Relaxed structures from a DFT study of a 3-layer stack of H-MoTe2 in AbA CaC AbA stacking; sites lettered from the bottom, anions in capitals

They can include metastable forms, forms that only their symmetry keeps from distorting, and reference structures, such as a clean host or a free molecule. Many lattices were held, and may come from another functional.

A free-standing sheet (3 Mo and 6 Te atoms), relaxed in r2SCAN+rVV10:
9
Lattice="3.0624 -1.7681 0 3.0624 1.7681 0 0 0 32" pbc="T T F"
Te 0 0 7.036
Mo 2.042 0 8.834
Te 0 0 10.633
Te 4.083 0 14.201
Mo 0 0 16
Te 4.083 0 17.799
Te 0 0 21.367
Mo 2.042 0 23.166
Te 0 0 24.964

A free-standing sheet (3 Mo and 6 Te atoms), relaxed in rev-vdW-DF2:
9
Lattice="3.0509 -1.7614 0 3.0509 1.7614 0 0 0 32" pbc="T T F"
Te 0 0 7.106
Mo 2.034 0 8.923
Te 0 0 10.74
Te 4.068 0 14.182
Mo 0 0 16
Te 4.068 0 17.818
Te 0 0 21.26
Mo 2.034 0 23.077
Te 0 0 24.894

A free-standing sheet (3 Mo and 6 Te atoms), relaxed in LDA:
9
Lattice="3.0005 -1.7324 0 3.0005 1.7324 0 0 0 32" pbc="T T F"
Te 0 0 7.254
Mo 2 0 9.056
Te 0 0 10.858
Te 4.001 0 14.196
Mo 0 0 16
Te 4.001 0 17.804
Te 0 0 21.142
Mo 2 0 22.944
Te 0 0 24.746
